Relaxed structures from a DFT study of SiHI3 adsorbed on Si-terminated TaSi2(10-12)

They can include metastable forms and reference structures, such as a clean host or a free molecule. Learned potentials proposed many of the starting structures, and made any amorphous part.

A slab (HI3Si61Ta27), relaxed in rev-vdW-DF2 with the first 45 atoms held:
92
Lattice="14.3049 0 0 -4.6427 10.6756 0 0 0 25" pbc="T T F"
Si 10.787 1.638 6
Si 6.519 2.264 6.038
Si -0.298 5.197 6
Si 9.74 5.822 6.038
Si 2.923 8.755 6
Si -1.344 9.381 6.038
Si 13.721 0.529 6.488
Si 2.636 4.087 6.488
Si 5.857 7.646 6.488
Ta 8.317 0.564 6.88
Si 4.068 1.101 6.86
Ta 11.538 4.123 6.88
Si 7.289 4.66 6.86
Ta 0.454 7.681 6.88
Si 10.509 8.218 6.86
Ta 0.257 3.004 7.31
Ta 3.478 6.563 7.31
Ta 6.698 10.121 7.31
Ta 1.67 0.107 7.74
Ta 4.891 3.665 7.74
Ta 8.112 7.224 7.74
Si 9.069 3.049 7.759
Si -2.015 6.607 7.759
Si 1.205 10.166 7.759
Si 12.182 1.921 8.132
Si 1.098 5.48 8.132
Si 4.319 9.038 8.132
Si 6.761 2.045 8.581
Si 2.493 2.671 8.62
Si 9.981 5.604 8.581
Si 5.714 6.229 8.62
Si -1.103 9.162 8.581
Si 8.935 9.788 8.62
Si 9.695 0.936 9.069
Si -1.389 4.494 9.069
Si 1.831 8.053 9.069
Si 0.042 1.508 9.442
Si 3.263 5.067 9.442
Si 6.483 8.625 9.442
Ta 4.291 0.971 9.461
Ta 7.512 4.53 9.461
Ta 10.733 8.088 9.461
Ta 10.536 3.411 9.891
Ta -0.548 6.97 9.891
Ta 2.672 10.528 9.891
Ta 11.948 0.514 10.301
Si 5.053 3.441 10.322
Ta 0.862 4.076 10.303
Si 8.265 6.998 10.315
Ta 4.085 7.633 10.302
Si -2.82 10.555 10.311
Si 8.174 2.329 10.704
Si 11.4 5.884 10.696
Si 0.315 9.442 10.698
Si 2.687 2.447 11.222
Si 12.779 3.085 11.173
Si 1.691 6.646 11.178
Si 4.909 10.205 11.182
Si 5.916 6.012 11.26
Si 9.143 9.575 11.261
Si 5.655 1.355 11.714
Si 8.871 4.909 11.71
Si -2.213 8.473 11.713
Ta 0.287 1.408 12.024
Ta 3.499 4.968 12.015
Ta 6.725 8.532 12.015
Si 10.406 1.919 12.207
Si -0.679 5.482 12.212
Si 2.537 9.043 12.212
Ta 3.321 0.228 12.382
Ta 6.537 3.792 12.429
Ta 9.769 7.346 12.388
Ta 7.912 0.912 12.845
Ta 11.135 4.471 12.839
Ta 0.05 8.031 12.843
Si 12.211 0.26 12.944
Si 1.135 3.819 12.945
Si 4.34 7.368 12.949
Si 4.099 2.665 13.198
Si 7.399 6.262 13.214
Si -3.702 9.783 13.239
Si 12.762 2.64 13.574
Si 8.888 3.304 13.617
Si 1.674 6.194 13.583
Si -2.215 6.871 13.621
Si 4.877 9.73 13.583
Si 0.998 10.433 13.624
H 6.122 3.913 14.706
Si 5.862 4.144 16.194
I 5.833 6.581 16.553
I 3.646 3.194 16.702
I 7.669 3.051 17.437

A slab (HI3Si61Ta27), relaxed in rev-vdW-DF2 with the first 45 atoms held:
92
Lattice="14.3049 0 0 -4.6427 10.6756 0 0 0 25" pbc="T T F"
Si 10.787 1.638 6
Si 6.519 2.264 6.038
Si -0.298 5.197 6
Si 9.74 5.822 6.038
Si 2.923 8.755 6
Si -1.344 9.381 6.038
Si 13.721 0.529 6.488
Si 2.636 4.087 6.488
Si 5.857 7.646 6.488
Ta 8.317 0.564 6.88
Si 4.068 1.101 6.86
Ta 11.538 4.123 6.88
Si 7.289 4.66 6.86
Ta 0.454 7.681 6.88
Si 10.509 8.218 6.86
Ta 0.257 3.004 7.31
Ta 3.478 6.563 7.31
Ta 6.698 10.121 7.31
Ta 1.67 0.107 7.74
Ta 4.891 3.665 7.74
Ta 8.112 7.224 7.74
Si 9.069 3.049 7.759
Si -2.015 6.607 7.759
Si 1.205 10.166 7.759
Si 12.182 1.921 8.132
Si 1.098 5.48 8.132
Si 4.319 9.038 8.132
Si 6.761 2.045 8.581
Si 2.493 2.671 8.62
Si 9.981 5.604 8.581
Si 5.714 6.229 8.62
Si -1.103 9.162 8.581
Si 8.935 9.788 8.62
Si 9.695 0.936 9.069
Si -1.389 4.494 9.069
Si 1.831 8.053 9.069
Si 0.042 1.508 9.442
Si 3.263 5.067 9.442
Si 6.483 8.625 9.442
Ta 4.291 0.971 9.461
Ta 7.512 4.53 9.461
Ta 10.733 8.088 9.461
Ta 10.536 3.411 9.891
Ta -0.548 6.97 9.891
Ta 2.672 10.528 9.891
Ta 11.949 0.514 10.303
Si 5.046 3.456 10.306
Ta 0.865 4.076 10.302
Si 8.267 7.001 10.309
Ta 4.084 7.636 10.306
Si -2.817 10.56 10.311
Si 8.18 2.328 10.691
Si 11.4 5.888 10.695
Si 0.316 9.435 10.734
Si 2.708 2.465 11.248
Si 12.783 3.084 11.174
Si 1.689 6.654 11.17
Si 4.914 10.198 11.173
Si 5.929 6.026 11.255
Si 9.151 9.58 11.251
Si 5.666 1.389 11.665
Si 8.867 4.924 11.717
Si -2.188 8.481 11.717
Ta 0.293 1.41 12.022
Ta 3.516 4.97 12.013
Ta 6.734 8.53 12.025
Si 10.406 1.923 12.202
Si -0.673 5.471 12.206
Si 2.537 9.05 12.245
Ta 3.323 0.252 12.393
Ta 6.545 3.8 12.382
Ta 9.769 7.353 12.376
Ta 7.921 0.925 12.839
Ta 11.131 4.46 12.829
Si 12.227 0.239 12.946
Si 1.142 3.789 12.946
Si 4.353 7.383 12.947
Ta 0.072 8.026 12.938
Si 4.153 2.68 13.235
Si 7.366 6.229 13.246
Si -3.697 9.785 13.235
Si 1.713 6.144 13.541
Si 12.713 2.589 13.568
Si 8.865 3.311 13.617
Si -2.255 6.843 13.571
Si 4.9 9.765 13.577
Si 0.999 10.562 13.578
I 0.189 8.647 15.968
I -0.756 4.765 16.494
I 3.1 5.947 16.797
Si 0.757 6.537 17.239
H 0.598 6.86 18.684

A slab (HI3Si61Ta27), relaxed in rev-vdW-DF2 with the first 45 atoms held:
92
Lattice="14.3049 0 0 -4.6427 10.6756 0 0 0 25" pbc="T T F"
Si 10.787 1.638 6
Si 6.519 2.264 6.038
Si -0.298 5.197 6
Si 9.74 5.822 6.038
Si 2.923 8.755 6
Si -1.344 9.381 6.038
Si 13.721 0.529 6.488
Si 2.636 4.087 6.488
Si 5.857 7.646 6.488
Ta 8.317 0.564 6.88
Si 4.068 1.101 6.86
Ta 11.538 4.123 6.88
Si 7.289 4.66 6.86
Ta 0.454 7.681 6.88
Si 10.509 8.218 6.86
Ta 0.257 3.004 7.31
Ta 3.478 6.563 7.31
Ta 6.698 10.121 7.31
Ta 1.67 0.107 7.74
Ta 4.891 3.665 7.74
Ta 8.112 7.224 7.74
Si 9.069 3.049 7.759
Si -2.015 6.607 7.759
Si 1.205 10.166 7.759
Si 12.182 1.921 8.132
Si 1.098 5.48 8.132
Si 4.319 9.038 8.132
Si 6.761 2.045 8.581
Si 2.493 2.671 8.62
Si 9.981 5.604 8.581
Si 5.714 6.229 8.62
Si -1.103 9.162 8.581
Si 8.935 9.788 8.62
Si 9.695 0.936 9.069
Si -1.389 4.494 9.069
Si 1.831 8.053 9.069
Si 0.042 1.508 9.442
Si 3.263 5.067 9.442
Si 6.483 8.625 9.442
Ta 4.291 0.971 9.461
Ta 7.512 4.53 9.461
Ta 10.733 8.088 9.461
Ta 10.536 3.411 9.891
Ta -0.548 6.97 9.891
Ta 2.672 10.528 9.891
Ta 11.95 0.515 10.302
Si 5.047 3.441 10.312
Ta 0.866 4.074 10.304
Si 8.269 7 10.312
Ta 4.085 7.631 10.297
Si -2.816 10.56 10.313
Si 8.179 2.324 10.696
Si 11.403 5.883 10.698
Si 0.314 9.442 10.697
Si 12.778 3.086 11.176
Si 1.689 6.64 11.17
Si 4.914 10.198 11.169
Si 2.703 2.46 11.263
Si 5.916 6.02 11.271
Si 9.141 9.576 11.26
Si 5.648 1.36 11.717
Si 8.877 4.912 11.707
Si -2.212 8.478 11.715
Ta 0.289 1.412 12.025
Ta 3.506 4.97 12.014
Ta 6.726 8.527 12.028
Si 10.403 1.928 12.213
Si -0.681 5.484 12.209
Si 2.531 9.05 12.207
Ta 3.325 0.231 12.39
Ta 6.549 3.786 12.38
Ta 9.771 7.346 12.385
Ta 7.915 0.915 12.839
Ta 11.135 4.474 12.842
Ta 0.054 8.032 12.839
Si 12.21 0.267 12.945
Si 1.132 3.835 12.946
Si 4.316 7.404 12.928
Si 4.16 2.677 13.244
Si 7.409 6.227 13.224
Si -3.708 9.786 13.237
Si 12.764 2.645 13.579
Si 8.863 3.317 13.627
Si 1.704 6.218 13.583
Si -2.213 6.873 13.623
Si 4.924 9.783 13.581
Si 1.004 10.434 13.63
H 5.464 5.998 14.946
Si 5.189 6.105 16.411
I 2.927 5.205 16.811
I 5.288 8.498 16.99
I 6.886 4.804 17.599

A slab (HI3Si61Ta27), relaxed in rev-vdW-DF2 with the first 45 atoms held:
92
Lattice="14.3049 0 0 -4.6427 10.6756 0 0 0 25" pbc="T T F"
Si 10.787 1.638 6
Si 6.519 2.264 6.038
Si -0.298 5.197 6
Si 9.74 5.822 6.038
Si 2.923 8.755 6
Si -1.344 9.381 6.038
Si 13.721 0.529 6.488
Si 2.636 4.087 6.488
Si 5.857 7.646 6.488
Ta 8.317 0.564 6.88
Si 4.068 1.101 6.86
Ta 11.538 4.123 6.88
Si 7.289 4.66 6.86
Ta 0.454 7.681 6.88
Si 10.509 8.218 6.86
Ta 0.257 3.004 7.31
Ta 3.478 6.563 7.31
Ta 6.698 10.121 7.31
Ta 1.67 0.107 7.74
Ta 4.891 3.665 7.74
Ta 8.112 7.224 7.74
Si 9.069 3.049 7.759
Si -2.015 6.607 7.759
Si 1.205 10.166 7.759
Si 12.182 1.921 8.132
Si 1.098 5.48 8.132
Si 4.319 9.038 8.132
Si 6.761 2.045 8.581
Si 2.493 2.671 8.62
Si 9.981 5.604 8.581
Si 5.714 6.229 8.62
Si -1.103 9.162 8.581
Si 8.935 9.788 8.62
Si 9.695 0.936 9.069
Si -1.389 4.494 9.069
Si 1.831 8.053 9.069
Si 0.042 1.508 9.442
Si 3.263 5.067 9.442
Si 6.483 8.625 9.442
Ta 4.291 0.971 9.461
Ta 7.512 4.53 9.461
Ta 10.733 8.088 9.461
Ta 10.536 3.411 9.891
Ta -0.548 6.97 9.891
Ta 2.672 10.528 9.891
Ta 11.947 0.519 10.304
Si 5.048 3.446 10.308
Ta 0.865 4.074 10.302
Si 8.271 7.009 10.306
Ta 4.086 7.638 10.308
Si -2.822 10.559 10.304
Si 8.183 2.324 10.732
Si 11.4 5.888 10.693
Si 0.314 9.441 10.696
Si 12.779 3.083 11.168
Si 5.926 6.024 11.25
Si 1.696 6.637 11.174
Si 4.912 10.21 11.159
Si 2.705 2.468 11.252
Si 9.149 9.584 11.254
Si 5.673 1.368 11.713
Si 8.882 4.938 11.685
Si -2.218 8.483 11.718
Ta 0.293 1.413 12.024
Ta 3.515 4.969 12.025
Ta 6.738 8.527 12.013
Si 10.404 1.933 12.227
Si -0.68 5.479 12.206
Si 2.552 9.03 12.213
Ta 3.318 0.239 12.367
Ta 6.548 3.807 12.381
Ta 9.767 7.357 12.381
Ta 11.136 4.48 12.836
Ta 0.045 8.012 12.835
Si 12.223 0.265 12.944
Ta 7.933 0.912 12.932
Si 1.137 3.816 12.945
Si 4.362 7.351 12.955
Si 4.164 2.673 13.23
Si 7.374 6.234 13.236
Si -3.721 9.787 13.244
Si 4.948 9.712 13.528
Si 0.938 10.379 13.542
Si 12.77 2.652 13.569
Si 8.862 3.397 13.598
Si 1.664 6.183 13.576
Si -2.223 6.871 13.619
H 10.691 1.769 15.398
I 7.571 1.03 15.93
Si 10.023 1.139 16.574
I 6.216 9.501 16.781
I 10.418 2.455 18.598

A slab (HI3Si61Ta27), relaxed in rev-vdW-DF2 with the first 45 atoms held:
92
Lattice="14.3049 0 0 -4.6427 10.6756 0 0 0 25" pbc="T T F"
Si 10.787 1.638 6
Si 6.519 2.264 6.038
Si -0.298 5.197 6
Si 9.74 5.822 6.038
Si 2.923 8.755 6
Si -1.344 9.381 6.038
Si 13.721 0.529 6.488
Si 2.636 4.087 6.488
Si 5.857 7.646 6.488
Ta 8.317 0.564 6.88
Si 4.068 1.101 6.86
Ta 11.538 4.123 6.88
Si 7.289 4.66 6.86
Ta 0.454 7.681 6.88
Si 10.509 8.218 6.86
Ta 0.257 3.004 7.31
Ta 3.478 6.563 7.31
Ta 6.698 10.121 7.31
Ta 1.67 0.107 7.74
Ta 4.891 3.665 7.74
Ta 8.112 7.224 7.74
Si 9.069 3.049 7.759
Si -2.015 6.607 7.759
Si 1.205 10.166 7.759
Si 12.182 1.921 8.132
Si 1.098 5.48 8.132
Si 4.319 9.038 8.132
Si 6.761 2.045 8.581
Si 2.493 2.671 8.62
Si 9.981 5.604 8.581
Si 5.714 6.229 8.62
Si -1.103 9.162 8.581
Si 8.935 9.788 8.62
Si 9.695 0.936 9.069
Si -1.389 4.494 9.069
Si 1.831 8.053 9.069
Si 0.042 1.508 9.442
Si 3.263 5.067 9.442
Si 6.483 8.625 9.442
Ta 4.291 0.971 9.461
Ta 7.512 4.53 9.461
Ta 10.733 8.088 9.461
Ta 10.536 3.411 9.891
Ta -0.548 6.97 9.891
Ta 2.672 10.528 9.891
Ta 11.948 0.515 10.304
Si 5.044 3.438 10.311
Ta 0.864 4.072 10.301
Si 8.274 6.999 10.322
Ta 4.083 7.635 10.302
Si -2.819 10.556 10.315
Si 8.178 2.326 10.698
Si 11.395 5.887 10.704
Si 0.316 9.442 10.696
Si 12.773 3.088 11.182
Si 5.908 6.006 11.223
Si 1.695 6.643 11.174
Si 4.911 10.205 11.178
Si 2.702 2.458 11.26
Si 9.137 9.57 11.258
Si 5.651 1.357 11.713
Si 8.875 4.914 11.714
Si -2.212 8.467 11.709
Ta 0.284 1.415 12.015
Ta 3.508 4.966 12.024
Ta 6.72 8.526 12.014
Si 10.401 1.926 12.212
Si -0.678 5.478 12.207
Si 2.542 9.041 12.211
Ta 3.328 0.229 12.387
Ta 6.542 3.786 12.382
Ta 9.757 7.351 12.428
Ta 7.913 0.913 12.843
Ta 11.133 4.47 12.845
Ta 0.051 8.03 12.84
Si 1.127 3.818 12.944
Si 4.356 7.377 12.944
Si 12.205 0.251 12.951
Si 4.16 2.666 13.239
Si 7.322 6.223 13.2
Si -3.685 9.821 13.212
Si 12.741 2.613 13.583
Si 8.862 3.315 13.624
Si 1.677 6.198 13.574
Si -2.197 6.864 13.617
Si 4.892 9.75 13.583
Si 1.006 10.43 13.621
H 9.337 7.485 14.706
Si 9.081 7.71 16.196
I 9.273 10.133 16.596
I 6.782 6.956 16.663
I 10.76 6.432 17.44
